Relaxed point defects in NCa3Cl3 (I4132)

Each is one defect in a periodic cell, named by the atoms that it adds and removes. Nearby atoms may have rearranged, and its site needn't be the most stable one. Unless it was free, the lattice is the bulk crystal's, which may come from another functional.

One Cl vacancy (Ca24Cl23N8, charge -1), loosely relaxed in r2SCAN:
55
Lattice="0 0 -10.733 0 10.733 0 10.733 0 0" pbc="T T T"
Ca 3.776 1.37 -9.603
Ca 6.93 4.024 -9.62
Ca 1.184 3.865 -9.512
Cl 6.709 1.319 -9.37
Ca 9.644 1.556 -9.423
N 9.378 4.054 -9.366
Cl 1.376 6.733 -9.408
Cl 6.686 6.746 -9.391
Cl 4.061 9.376 -9.397
Cl 9.362 9.38 -9.413
N 1.344 1.271 -9.324
Cl 4.115 4.062 -9.296
Ca 9.396 6.494 -9.2
Ca 1.344 9.6 -9.195
Ca 1.341 1.148 -6.923
Ca 9.398 4.218 -6.926
Cl 9.356 1.342 -6.697
Cl 4.056 1.362 -6.693
Cl 1.373 4.022 -6.719
Cl 6.689 3.995 -6.695
Cl 4.034 6.68 -6.731
N 9.397 6.718 -6.7
Ca 1.145 6.899 -6.7
Ca 9.604 9.194 -6.706
N 1.342 9.364 -6.68
Cl 6.708 9.41 -6.728
Ca 6.92 6.697 -6.509
Ca 3.812 9.388 -6.516
Ca 9.193 6.7 -4.227
Ca 1.538 9.381 -4.213
Cl 6.731 1.341 -4.064
Cl 1.31 1.359 -4.056
Cl 3.996 4.026 -4.058
Cl 9.418 3.993 -4.039
Cl 1.343 6.669 -3.989
N 6.71 6.715 -4.03
Ca 4.226 6.906 -4.017
Ca 6.497 9.191 -4.015
N 4.019 9.379 -4.04
Cl 9.382 9.413 -3.999
Ca 4.023 1.146 -3.808
Ca 6.707 4.217 -3.801
Ca 6.706 6.48 -1.535
Ca 4.021 9.61 -1.54
Cl 9.307 1.246 -1.382
N 4.042 1.316 -1.369
N 6.704 4.03 -1.352
Ca 6.492 1.565 -1.342
Ca 4.088 3.836 -1.32
Cl 3.999 6.725 -1.308
Cl 9.419 6.738 -1.348
Cl 1.313 9.403 -1.336
Cl 6.729 9.372 -1.312
Ca 1.51 1.463 -1.19
Ca 9.336 4.001 -1.15

One N vacancy (Ca24Cl24N7, charge +3), relaxed in r2SCAN:
55
Lattice="0 0 -10.733 0 10.733 0 10.733 0 0" pbc="T T T"
Ca 4.177 1.265 -9.728
Ca 6.805 4.123 -9.622
Ca 1.008 4.18 -9.474
Cl 6.707 1.327 -9.379
Cl 3.855 3.905 -9.397
N 9.396 4.019 -9.396
Cl 1.354 6.705 -9.406
Cl 6.616 6.798 -9.393
Cl 4.054 9.366 -9.391
Cl 9.514 9.561 -9.394
Ca 9.236 1.673 -9.32
Ca 9.291 6.616 -9.168
Ca 1.421 9.236 -9.063
Cl 3.902 1.342 -6.883
Ca 9.356 4.251 -6.862
Cl 1.34 3.854 -6.836
Cl 6.65 3.992 -6.763
Cl 9.364 1.341 -6.688
Cl 3.974 6.652 -6.744
N 9.4 6.707 -6.722
Ca 9.543 9.165 -6.675
N 1.341 9.396 -6.717
Cl 6.709 9.427 -6.745
Ca 1.264 1.008 -6.556
Ca 1.114 6.799 -6.608
Ca 6.856 6.707 -6.5
Ca 3.875 9.357 -6.481
Ca 9.183 6.712 -4.175
Cl 6.8 1.341 -4.116
Cl 3.991 3.975 -4.087
Ca 1.57 9.293 -4.122
Cl 1.327 1.357 -4.025
Cl 9.427 3.991 -4.027
N 6.711 6.708 -4.026
Ca 4.238 6.857 -4.03
Ca 6.564 9.181 -4.024
N 4.017 9.401 -4.024
Cl 9.444 9.425 -3.968
Ca 4.124 1.115 -3.935
Ca 6.706 4.234 -3.881
Cl 1.344 6.618 -3.934
Ca 6.712 6.564 -1.553
Ca 4.06 9.542 -1.568
Ca 1.676 1.421 -1.497
Ca 6.617 1.572 -1.442
Ca 4.251 3.875 -1.381
Cl 1.34 4.053 -1.373
N 4.023 1.342 -1.341
N 6.707 4.019 -1.337
Cl 3.99 6.708 -1.309
Cl 9.426 6.765 -1.294
Cl 6.767 9.446 -1.31
Cl 9.563 1.342 -1.224
Ca 9.163 4.059 -1.194
Cl 1.342 9.514 -1.175

One N vacancy (Ca24Cl24N7, charge +1), loosely relaxed in r2SCAN:
55
Lattice="0 0 -10.733 0 10.733 0 10.733 0 0" pbc="T T T"
Ca 3.993 1.322 -9.654
Ca 6.861 4.079 -9.606
Cl 6.709 1.328 -9.382
Ca 9.425 1.601 -9.372
Ca 1.082 3.992 -9.416
Cl 3.993 4.023 -9.378
N 9.383 4.033 -9.399
Cl 1.353 6.708 -9.408
Cl 6.644 6.772 -9.395
Cl 4.06 9.358 -9.396
Cl 9.394 9.423 -9.412
Ca 9.335 6.558 -9.176
Ca 1.364 9.425 -9.135
Ca 9.377 4.236 -6.892
Ca 1.319 1.082 -6.744
Cl 9.357 1.343 -6.676
Cl 4.022 1.36 -6.742
Cl 1.358 3.993 -6.714
Cl 6.668 3.997 -6.726
Cl 4.011 6.67 -6.737
N 9.393 6.707 -6.705
Ca 1.13 6.859 -6.657
Ca 9.568 9.181 -6.698
N 1.338 9.383 -6.702
Cl 6.706 9.42 -6.739
Ca 6.893 6.707 -6.508
Ca 3.846 9.379 -6.501
Ca 9.182 6.709 -4.203
Ca 1.561 9.338 -4.178
Cl 6.772 1.344 -4.091
Cl 3.999 4.006 -4.069
Cl 1.329 1.356 -4.029
Cl 9.422 3.995 -4.031
Cl 1.337 6.647 -3.966
N 6.704 6.71 -4.029
Ca 4.226 6.887 -4.025
Ca 6.535 9.189 -4.024
N 4.033 9.388 -4.03
Cl 9.414 9.419 -3.988
Ca 4.08 1.126 -3.875
Ca 6.709 4.231 -3.846
Ca 4.039 9.568 -1.559
Ca 6.71 6.53 -1.549
N 4.032 1.342 -1.352
Ca 6.556 1.557 -1.4
Ca 4.237 3.847 -1.359
Cl 1.342 4.06 -1.378
Cl 9.421 1.326 -1.342
Ca 1.599 1.363 -1.314
N 6.708 4.028 -1.346
Cl 3.996 6.708 -1.312
Cl 9.421 6.749 -1.323
Cl 1.324 9.394 -1.313
Cl 6.748 9.41 -1.313
Ca 9.18 4.04 -1.171

One N vacancy (Ca24Cl24N7, charge +2, atomic moments summing to 0.2 μB), loosely relaxed in r2SCAN:
55
Lattice="0 0 -10.733 0 10.733 0 10.733 0 0" pbc="T T T"
Ca 4.071 1.296 -9.689
Ca 6.833 4.11 -9.613
Cl 6.709 1.337 -9.39
Cl 3.938 3.972 -9.387
N 9.393 4.022 -9.399
Ca 1.045 4.071 -9.442
Cl 1.346 6.708 -9.399
Cl 6.624 6.793 -9.396
Cl 4.054 9.365 -9.395
Cl 9.448 9.479 -9.403
Ca 9.346 1.636 -9.348
Ca 9.306 6.584 -9.17
Ca 1.39 9.345 -9.099
Ca 9.366 4.244 -6.88
Cl 3.97 1.351 -6.796
Cl 1.349 3.938 -6.766
Ca 1.294 1.046 -6.666
Cl 9.364 1.341 -6.684
Cl 6.661 3.997 -6.739
Cl 3.997 6.662 -6.735
N 9.398 6.707 -6.712
Ca 9.554 9.172 -6.687
N 1.338 9.394 -6.712
Cl 6.706 9.42 -6.737
Ca 1.123 6.833 -6.627
Ca 6.877 6.706 -6.505
Ca 3.857 9.367 -6.493
Ca 9.181 6.711 -4.189
Ca 1.565 9.307 -4.151
Cl 6.792 1.343 -4.112
Cl 3.999 3.994 -4.076
Cl 1.338 1.346 -4.029
Cl 9.421 3.997 -4.032
N 6.707 6.71 -4.03
Ca 4.232 6.873 -4.027
Ca 6.547 9.184 -4.023
N 4.023 9.395 -4.029
Cl 9.425 9.418 -3.982
Ca 4.111 1.121 -3.901
Ca 6.707 4.235 -3.861
Cl 1.34 6.626 -3.945
Ca 6.711 6.545 -1.555
Ca 4.051 9.556 -1.565
Ca 1.636 1.389 -1.391
Ca 6.584 1.564 -1.43
Ca 4.245 3.86 -1.371
Cl 1.342 4.053 -1.372
N 4.022 1.342 -1.341
Cl 9.478 1.335 -1.291
N 6.709 4.021 -1.338
Cl 3.997 6.708 -1.314
Cl 9.419 6.757 -1.31
Cl 1.334 9.447 -1.255
Cl 6.756 9.423 -1.314
Ca 9.172 4.051 -1.184

One Ca vacancy (Ca23Cl24N8, charge -2), loosely relaxed in r2SCAN:
55
Lattice="0 0 -10.733 0 10.733 0 10.733 0 0" pbc="T T T"
N 1.355 1.415 -9.697
Ca 3.743 1.377 -9.568
Ca 6.924 4.006 -9.576
Cl 6.709 1.311 -9.387
Ca 9.698 1.543 -9.366
Ca 1.184 3.764 -9.357
N 9.37 4.031 -9.403
Cl 4.048 4.087 -9.382
Cl 1.369 6.706 -9.436
Cl 6.703 6.732 -9.4
Cl 4.012 9.387 -9.396
Cl 9.408 9.396 -9.394
Ca 9.426 6.489 -9.14
Ca 1.344 9.83 -8.95
Ca 9.439 4.114 -6.893
Cl 4.006 1.341 -6.747
Cl 9.408 1.294 -6.707
Cl 1.388 4.044 -6.68
Cl 6.694 3.986 -6.693
N 9.356 6.641 -6.678
Cl 4.093 6.683 -6.732
Ca 1.176 6.81 -6.705
Ca 9.676 9.211 -6.67
Cl 6.707 9.399 -6.736
N 1.328 9.103 -6.625
Ca 6.942 6.703 -6.511
Ca 3.719 9.413 -6.515
Ca 1.5 9.424 -4.274
Ca 9.2 6.695 -4.237
Cl 6.72 1.355 -4.065
Cl 4.006 4.046 -4.063
Cl 1.294 1.369 -4.016
Cl 9.411 3.987 -4.004
N 6.701 6.705 -4.012
Ca 4.201 6.927 -4.028
Ca 6.492 9.204 -4.041
N 4.047 9.382 -4.027
Cl 9.368 9.401 -3.961
Ca 3.975 1.159 -3.928
Cl 1.333 6.681 -3.946
Ca 6.709 4.236 -3.811
Ca 3.991 9.643 -1.569
Ca 6.708 6.5 -1.55
Cl 9.326 1.316 -1.364
N 4.063 1.372 -1.401
Ca 4.213 3.812 -1.355
Cl 1.347 4.103 -1.366
Ca 1.511 1.344 -1.257
Ca 6.478 1.539 -1.348
N 6.711 4.037 -1.343
Cl 4.01 6.724 -1.313
Cl 9.405 6.735 -1.326
Cl 1.316 9.347 -1.336
Cl 6.713 9.382 -1.316
Ca 9.212 4.02 -1.123

One Ca vacancy (Ca23Cl24N8, charge -1, atomic moments summing to 0.7 μB), relaxed in r2SCAN:
55
Lattice="0 0 -10.733 0 10.733 0 10.733 0 0" pbc="T T T"
N 1.348 1.362 -9.668
Ca 3.807 1.356 -9.575
Ca 6.921 4.015 -9.574
Cl 6.705 1.314 -9.382
Ca 1.162 3.814 -9.362
N 9.392 4.012 -9.387
Cl 4.038 4.066 -9.377
Cl 1.358 6.727 -9.419
Cl 6.692 6.727 -9.392
Cl 4.03 9.377 -9.4
Cl 9.388 9.388 -9.406
Ca 9.611 1.536 -9.346
Ca 9.403 6.487 -9.15
Ca 1.343 9.683 -9.081
Ca 9.432 4.114 -6.867
Cl 3.965 1.348 -6.755
Cl 9.45 1.293 -6.696
Cl 6.694 3.989 -6.698
Cl 1.384 4.062 -6.696
Cl 4.058 6.7 -6.727
N 9.365 6.676 -6.685
Ca 1.14 6.803 -6.69
N 1.333 9.115 -6.683
Ca 9.619 9.205 -6.693
Cl 6.709 9.403 -6.733
Ca 6.927 6.698 -6.506
Ca 3.793 9.429 -6.52
Ca 9.191 6.703 -4.223
Ca 1.521 9.42 -4.244
Cl 6.72 1.345 -4.062
Cl 4.006 4.062 -4.053
Cl 1.299 1.353 -3.993
Cl 9.416 3.997 -3.995
Cl 1.337 6.696 -3.957
N 6.704 6.705 -4.015
Ca 4.212 6.933 -4.027
Ca 6.496 9.2 -4.033
N 4.026 9.405 -4.044
Cl 9.379 9.407 -3.984
Ca 3.983 1.189 -3.935
Ca 6.711 4.228 -3.815
Ca 4.012 9.625 -1.571
Ca 6.709 6.515 -1.542
N 4.058 1.357 -1.368
Ca 6.498 1.551 -1.354
Cl 1.34 4.095 -1.352
Cl 9.366 1.319 -1.343
Ca 1.552 1.362 -1.256
Ca 4.219 3.818 -1.348
N 6.704 4.042 -1.337
Cl 4.011 6.718 -1.316
Cl 9.407 6.733 -1.323
Cl 1.324 9.368 -1.317
Cl 6.723 9.398 -1.32
Ca 9.196 4.021 -1.126

One interstitial Cl atom (Ca24Cl25N8, charge +1), relaxed in r2SCAN:
57
Lattice="0 0 -10.733 0 10.733 0 10.733 0 0" pbc="T T T"
Ca 3.861 1.342 -9.612
Ca 6.871 4.021 -9.559
Cl 1.356 6.643 -9.476
Cl 6.709 1.305 -9.355
N 1.342 1.351 -9.4
Ca 9.556 1.564 -9.391
Cl 6.649 6.734 -9.389
Cl 4.047 9.364 -9.396
Cl 9.392 9.398 -9.429
Cl 4.011 4.047 -9.335
N 9.385 4.026 -9.312
Ca 9.344 6.506 -9.182
Ca 1.353 9.485 -9.193
Ca 1.112 3.87 -9.033
Ca 1.331 1.145 -6.803
Ca 9.301 4.229 -6.847
Ca 1.108 6.915 -6.808
Cl 9.371 1.345 -6.681
Cl 4.025 1.38 -6.714
Cl 6.613 3.998 -6.696
Cl 3.996 6.681 -6.744
N 9.385 6.727 -6.714
Ca 9.54 9.202 -6.71
N 1.339 9.431 -6.746
Cl 6.706 9.426 -6.743
Ca 6.876 6.707 -6.523
Ca 3.872 9.394 -6.521
Cl 1.301 4.034 -6.415
Ca 9.157 6.718 -4.217
Cl 1.342 6.885 -4.2
Ca 1.577 9.493 -4.231
Cl 6.769 1.342 -4.05
Cl 4.042 3.99 -4.061
Cl 1.329 1.428 -3.961
Cl 9.37 3.988 -4.017
N 6.709 6.722 -4.036
Ca 4.261 6.898 -4.036
Ca 6.545 9.208 -4.024
N 4.034 9.395 -4.044
Cl 9.423 9.427 -3.997
Ca 4.074 1.131 -3.823
Ca 6.707 4.216 -3.822
Cl 1.343 5.096 -2.412
Ca 6.71 6.504 -1.531
Ca 4.118 9.533 -1.547
Cl 9.408 1.287 -1.363
Cl 1.384 9.099 -1.35
N 4.033 1.267 -1.342
Ca 6.55 1.51 -1.337
Ca 4.239 3.81 -1.332
N 6.71 4 -1.318
Cl 4.048 6.705 -1.305
Cl 9.374 6.744 -1.309
Cl 6.805 9.379 -1.315
Ca 1.577 0.985 -1.189
Ca 9.181 4.016 -1.123
Cl 1.342 3.473 -0.788

One interstitial Cl atom (Ca24Cl25N8, charge -1), loosely relaxed in r2SCAN:
57
Lattice="0 0 -10.733 0 10.733 0 10.733 0 0" pbc="T T T"
Ca 3.727 1.407 -9.604
Ca 6.887 4.028 -9.564
N 1.257 1.336 -9.466
Cl 1.365 6.711 -9.451
Cl 6.681 6.679 -9.461
Cl 9.4 9.361 -9.504
Ca 9.557 1.519 -9.399
Ca 1.115 3.81 -9.39
N 9.387 4.021 -9.395
Cl 3.994 4.134 -9.408
Cl 4.061 9.43 -9.45
Cl 6.663 1.323 -9.251
Ca 9.386 6.483 -9.179
Ca 1.351 9.591 -9.243
Cl 6.901 8.931 -7.142
Ca 1.135 1.081 -6.924
Cl 3.554 1.78 -6.913
Ca 9.394 4.192 -6.895
Cl 4.052 6.781 -6.753
Ca 9.597 9.097 -6.777
N 1.321 9.408 -6.764
Cl 9.241 1.3 -6.693
Cl 6.687 3.882 -6.675
Cl 1.311 4.088 -6.686
N 9.455 6.628 -6.706
Ca 1.202 6.908 -6.727
Ca 3.986 9.585 -6.588
Ca 6.92 6.506 -6.459
Cl 5.967 0.612 -5.979
Ca 1.62 9.412 -4.299
Ca 9.237 6.719 -4.228
Ca 6.581 9.363 -4.218
Cl 1.407 1.382 -4.06
Cl 4.059 4.074 -4.069
N 6.759 6.688 -4.051
N 4.061 9.425 -4.068
Cl 9.44 9.43 -4.068
Ca 4.209 1.217 -3.991
Cl 9.496 4.034 -4.003
Cl 1.4 6.708 -4.012
Ca 4.3 6.985 -4.048
Ca 6.769 4.234 -3.738
Cl 7.139 1.538 -3.564
Ca 6.722 6.57 -1.551
Ca 4.044 9.663 -1.629
Ca 4.219 3.873 -1.358
Cl 1.338 4.078 -1.37
Cl 1.339 9.372 -1.405
Cl 6.747 9.42 -1.413
Cl 9.452 1.318 -1.315
N 4.042 1.394 -1.336
N 6.698 4.091 -1.267
Cl 9.443 6.734 -1.346
Cl 4.005 6.767 -1.344
Ca 1.542 1.357 -1.209
Ca 6.45 1.556 -1.14
Ca 9.17 4.023 -1.123

One interstitial N atom (Ca24Cl24N9, charge +1, atomic moments summing to 1.3 μB), loosely relaxed in r2SCAN:
57
Lattice="0 0 -10.733 0 10.733 0 10.733 0 0" pbc="T T T"
Ca 4.119 1.185 -9.693
Ca 6.793 4.096 -9.626
Ca 0.971 4.055 -9.465
N 1.835 0.828 -9.411
Cl 6.716 1.315 -9.397
N 0.902 1.712 -9.418
Ca 9.31 1.674 -9.374
Cl 3.911 3.898 -9.396
N 9.289 4.089 -9.421
Cl 1.325 6.658 -9.432
Cl 6.601 6.775 -9.409
Cl 4.134 9.224 -9.41
Cl 9.462 9.466 -9.424
Ca 9.281 6.583 -9.2
Ca 1.439 9.265 -9.138
Ca 9.322 4.248 -6.907
Ca 1.327 1.046 -6.833
Cl 4.024 1.325 -6.757
Cl 1.307 3.965 -6.757
Cl 6.701 9.413 -6.755
Cl 9.366 1.339 -6.687
Cl 6.617 3.991 -6.748
Cl 3.978 6.634 -6.75
N 9.361 6.706 -6.728
Ca 1.1 6.821 -6.66
Ca 9.567 9.18 -6.715
N 1.339 9.34 -6.716
Ca 6.856 6.703 -6.519
Ca 3.839 9.347 -6.504
Ca 9.156 6.705 -4.223
Ca 1.535 9.328 -4.205
Cl 6.733 1.332 -4.127
Cl 3.961 3.984 -4.083
Cl 9.384 3.993 -4.051
Cl 1.311 1.327 -4.045
Cl 1.307 6.633 -3.975
N 6.677 6.695 -4.042
Ca 4.193 6.862 -4.041
Ca 6.504 9.176 -4.041
N 4.014 9.355 -4.042
Cl 9.388 9.409 -4.008
Ca 4.038 1.107 -3.89
Ca 6.669 4.217 -3.874
Ca 6.673 6.514 -1.567
Ca 4.025 9.525 -1.582
N 4.028 1.296 -1.382
Ca 6.549 1.542 -1.443
Ca 4.19 3.802 -1.373
Cl 1.303 4.013 -1.416
N 6.667 4.01 -1.366
Ca 1.586 1.322 -1.255
Cl 9.397 1.326 -1.347
Cl 3.959 6.666 -1.33
Cl 9.387 6.746 -1.348
Cl 1.314 9.358 -1.335
Cl 6.736 9.393 -1.334
Ca 9.129 4.043 -1.199

One interstitial N atom (Ca24Cl24N9, charge +3), loosely relaxed in r2SCAN:
57
Lattice="0 0 -10.733 0 10.733 0 10.733 0 0" pbc="T T T"
Ca 4.063 1.266 -9.682
Ca 6.767 4.053 -9.634
Ca 1.036 4.181 -9.507
Cl 1.344 6.674 -9.458
Cl 6.665 1.296 -9.393
Ca 9.255 1.549 -9.375
Cl 3.896 3.948 -9.414
N 9.397 3.942 -9.432
Cl 6.617 6.732 -9.416
Cl 4.088 9.33 -9.402
Cl 9.455 9.446 -9.443
N 1.333 0.729 -9.314
N 1.184 1.886 -9.312
Ca 9.281 6.609 -9.2
Ca 1.429 9.165 -9.149
Ca 9.353 4.213 -6.894
Cl 3.931 1.372 -6.818
Cl 1.34 3.946 -6.796
Cl 6.655 3.98 -6.778
Cl 3.958 6.685 -6.768
N 9.398 6.698 -6.764
N 1.335 9.444 -6.777
Cl 6.708 9.406 -6.753
Cl 9.332 1.332 -6.713
Ca 1.105 6.766 -6.659
Ca 9.524 9.18 -6.722
Ca 1.261 1.103 -6.612
Ca 6.841 6.687 -6.534
Ca 3.884 9.391 -6.516
Ca 9.166 6.697 -4.213
Cl 6.742 1.328 -4.112
Cl 3.984 3.97 -4.102
Cl 9.409 3.981 -4.068
N 6.692 6.692 -4.059
Ca 4.21 6.844 -4.052
Ca 1.548 9.316 -4.138
Cl 1.295 1.34 -4.009
Cl 1.318 6.641 -3.995
Ca 6.53 9.175 -4.029
N 3.989 9.38 -4.05
Cl 9.414 9.401 -4.023
Ca 4.06 1.11 -3.905
Ca 6.691 4.206 -3.901
Ca 6.694 6.506 -1.57
Ca 4.041 9.533 -1.556
Ca 1.584 1.343 -1.403
Ca 6.565 1.508 -1.432
Ca 4.197 3.835 -1.4
Cl 1.312 4.01 -1.433
N 6.691 3.973 -1.354
N 3.963 1.313 -1.324
Cl 9.465 1.279 -1.308
Cl 3.98 6.684 -1.338
Cl 9.404 6.709 -1.325
Cl 1.317 9.393 -1.274
Cl 6.741 9.385 -1.325
Ca 9.163 4.001 -1.24

One interstitial N atom (Ca24Cl24N9, charge -3), loosely relaxed in r2SCAN:
57
Lattice="0 0 -10.733 0 10.733 0 10.733 0 0" pbc="T T T"
Cl 9.076 8.992 -9.866
N 1.528 1.633 -9.706
Ca 3.755 1.387 -9.59
Ca 6.898 4.002 -9.568
Cl 6.634 1.299 -9.358
Ca 1.13 3.838 -9.449
Cl 4.046 4.113 -9.382
N 9.295 4.092 -9.413
Cl 1.345 6.711 -9.396
Cl 6.581 6.679 -9.399
Cl 3.949 9.391 -9.392
Ca 9.522 1.438 -9.29
Ca 9.356 6.483 -9.179
Ca 1.097 9.658 -9.238
N 10.462 0.018 -8.055
Ca 1.096 1.094 -6.86
Ca 9.354 4.253 -6.918
Ca 9.528 9.322 -6.823
Cl 3.945 1.346 -6.711
Cl 1.346 4.02 -6.709
Cl 6.578 4.053 -6.703
Cl 4.045 6.626 -6.717
N 9.299 6.642 -6.688
Ca 1.126 6.893 -6.659
Cl 6.632 9.435 -6.744
Ca 6.902 6.732 -6.536
Ca 3.745 9.351 -6.515
N 1.514 9.103 -6.402
Cl 9.08 1.747 -6.207
Ca 9.175 6.763 -4.273
Ca 1.511 9.333 -4.17
Cl 3.992 4.022 -4.057
Cl 6.665 1.345 -4.025
Cl 1.296 1.356 -4.014
N 6.672 6.713 -4.015
Ca 4.205 6.927 -4.021
Ca 6.479 9.198 -4.033
Cl 9.34 9.448 -3.991
Ca 3.991 1.106 -3.852
Cl 9.407 4.106 -3.928
Cl 1.328 6.61 -3.929
N 4.07 9.369 -3.942
Ca 6.71 4.232 -3.825
Ca 6.708 6.503 -1.545
Ca 3.99 9.627 -1.521
Cl 9.344 1.287 -1.382
N 4.074 1.363 -1.433
N 6.678 4.023 -1.354
Cl 1.334 4.134 -1.444
Cl 9.405 6.637 -1.435
Cl 1.292 9.389 -1.354
Ca 6.482 1.537 -1.338
Ca 4.211 3.804 -1.345
Cl 3.991 6.71 -1.312
Cl 6.668 9.39 -1.343
Ca 1.518 1.412 -1.202
Ca 9.181 3.976 -1.099

One interstitial N atom (Ca24Cl24N9, charge +2, atomic moments summing to 0.7 μB), loosely relaxed in r2SCAN:
57
Lattice="0 0 -10.733 0 10.733 0 10.733 0 0" pbc="T T T"
Ca 4.155 1.212 -9.708
Ca 6.782 4.106 -9.636
Ca 0.974 4.114 -9.491
N 1.804 0.857 -9.408
Cl 6.704 1.312 -9.393
N 0.931 1.686 -9.417
Ca 9.253 1.679 -9.35
Cl 3.882 3.897 -9.42
N 9.311 4.074 -9.418
Cl 1.339 6.669 -9.433
Cl 6.602 6.782 -9.415
Cl 4.115 9.264 -9.407
Cl 9.486 9.499 -9.411
Ca 9.278 6.597 -9.203
Ca 1.435 9.226 -9.115
Ca 9.314 4.242 -6.903
Cl 3.939 1.318 -6.807
Cl 1.301 3.909 -6.809
Cl 6.617 3.99 -6.768
Ca 1.26 1.024 -6.68
Cl 9.333 1.332 -6.691
Cl 3.963 6.627 -6.747
N 9.371 6.7 -6.733
Ca 1.099 6.795 -6.652
Ca 9.535 9.162 -6.706
N 1.331 9.367 -6.729
Cl 6.691 9.411 -6.749
Ca 6.842 6.701 -6.522
Ca 3.841 9.331 -6.507
Ca 9.154 6.695 -4.219
Ca 1.536 9.291 -4.164
Cl 6.749 1.33 -4.116
Cl 3.972 3.967 -4.09
Cl 1.31 1.32 -4.04
Cl 9.394 3.985 -4.049
Cl 1.308 6.613 -3.973
N 6.674 6.693 -4.049
Ca 4.198 6.851 -4.039
Ca 6.507 9.169 -4.038
N 3.991 9.372 -4.039
Cl 9.396 9.403 -4.004
Ca 4.067 1.1 -3.916
Ca 6.682 4.218 -3.892
Ca 6.69 6.52 -1.575
Ca 4.037 9.519 -1.572
N 4.005 1.3 -1.362
Ca 1.61 1.355 -1.403
Ca 6.592 1.541 -1.442
Ca 4.207 3.825 -1.393
Cl 1.31 4.014 -1.418
N 6.676 3.994 -1.372
Cl 9.472 1.327 -1.3
Cl 3.975 6.672 -1.329
Cl 9.399 6.744 -1.342
Cl 1.319 9.407 -1.277
Cl 6.742 9.404 -1.334
Ca 9.142 4.047 -1.203

One interstitial N atom (Ca24Cl24N9, charge -2, atomic moments summing to 0.7 μB), relaxed in r2SCAN:
57
Lattice="0 0 -10.733 0 10.733 0 10.733 0 0" pbc="T T T"
Cl 9.089 9.023 -9.66
Ca 3.782 1.35 -9.597
N 1.51 1.528 -9.608
Ca 6.846 4.026 -9.579
Cl 6.596 1.307 -9.356
Ca 1.078 3.807 -9.407
N 9.289 4.038 -9.397
Cl 4.003 4.074 -9.377
Cl 1.331 6.668 -9.392
Cl 6.581 6.69 -9.397
Cl 3.979 9.365 -9.398
Ca 9.376 1.517 -9.326
Ca 1.194 9.567 -9.282
Ca 9.342 6.452 -9.155
N 10.689 0.239 -8.244
Ca 9.331 4.212 -6.871
Ca 9.692 9.482 -6.893
Ca 1.237 1.183 -6.829
Cl 4.01 1.338 -6.711
Cl 1.331 4.012 -6.684
Cl 6.582 4.053 -6.702
Cl 4.032 6.637 -6.72
N 9.321 6.609 -6.695
Ca 1.093 6.879 -6.656
Cl 6.674 9.441 -6.745
Ca 6.92 6.752 -6.539
N 1.443 9.145 -6.466
Ca 3.744 9.345 -6.513
Cl 9.075 1.598 -6.281
Ca 9.172 6.758 -4.279
Ca 1.5 9.331 -4.193
Cl 9.349 9.448 -4.061
Cl 1.28 1.35 -3.99
Cl 6.66 1.358 -4.02
Cl 3.977 4.026 -4.049
N 6.668 6.719 -4.012
Ca 4.205 6.928 -4.028
Ca 6.484 9.21 -4.041
N 4.044 9.38 -3.968
Cl 9.393 4.068 -3.948
Cl 1.318 6.613 -3.931
Ca 3.984 1.115 -3.845
Ca 6.692 4.244 -3.829
Ca 6.701 6.519 -1.546
Ca 4.002 9.609 -1.539
Cl 9.329 1.301 -1.368
N 4.031 1.354 -1.401
Cl 1.303 4.084 -1.396
Cl 9.398 6.679 -1.4
Cl 1.286 9.364 -1.363
Ca 6.461 1.547 -1.344
Ca 4.181 3.815 -1.342
N 6.66 4.025 -1.344
Cl 3.983 6.709 -1.318
Cl 6.698 9.4 -1.338
Ca 1.5 1.368 -1.172
Ca 9.151 4.005 -1.111

One interstitial Ca atom (Ca25Cl24N8, charge +2), loosely relaxed in r2SCAN:
57
Lattice="0 0 -10.733 0 10.733 0 10.733 0 0" pbc="T T T"
Ca 3.889 1.384 -9.515
Ca 6.918 4.048 -9.53
Cl 6.782 1.319 -9.371
N 1.374 1.371 -9.359
N 9.43 4.05 -9.361
Cl 1.36 6.779 -9.415
Cl 6.738 6.782 -9.406
Cl 4.122 9.395 -9.399
Cl 9.392 9.431 -9.387
Ca 9.642 1.649 -9.283
Ca 1.222 3.887 -9.349
Cl 4.068 4.1 -9.338
Ca 9.416 6.465 -9.089
Ca 1.448 9.639 -9.08
Ca 1.383 1.218 -6.844
Ca 9.413 4.207 -6.833
Cl 4.1 1.393 -6.669
Cl 6.701 4.001 -6.683
Cl 4.054 6.702 -6.729
N 9.428 6.738 -6.675
Ca 1.207 6.915 -6.685
Ca 9.641 9.199 -6.686
N 1.374 9.426 -6.681
Cl 6.776 9.434 -6.739
Cl 9.394 1.334 -6.609
Cl 1.393 4.064 -6.633
Ca 6.901 6.713 -6.513
Ca 3.901 9.414 -6.526
Ca 9.192 6.664 -4.275
Ca 1.643 9.415 -4.266
Ca 6.456 9.201 -4.065
Cl 6.782 1.331 -3.994
Cl 1.319 1.36 -3.952
Cl 4.008 4.049 -4.029
Cl 9.441 3.99 -3.958
Cl 1.322 6.738 -3.951
N 6.727 6.736 -4
Ca 4.216 6.897 -4.017
N 4.057 9.423 -3.996
Cl 9.408 9.449 -3.983
Ca 4.049 1.202 -3.818
Ca 6.721 4.223 -3.836
Ca 6.668 6.454 -1.536
Ca 4.05 9.638 -1.534
Cl 9.433 1.349 -1.339
N 4.051 1.373 -1.307
Ca 6.466 1.639 -1.315
Ca 4.203 3.9 -1.317
Cl 1.329 4.123 -1.338
N 6.733 4.054 -1.309
Cl 3.995 6.774 -1.296
Cl 9.454 6.751 -1.325
Cl 1.348 9.394 -1.301
Cl 6.752 9.406 -1.28
Ca 9.415 9.416 -1.318
Ca 1.651 1.45 -1.093
Ca 9.195 4.048 -1.095
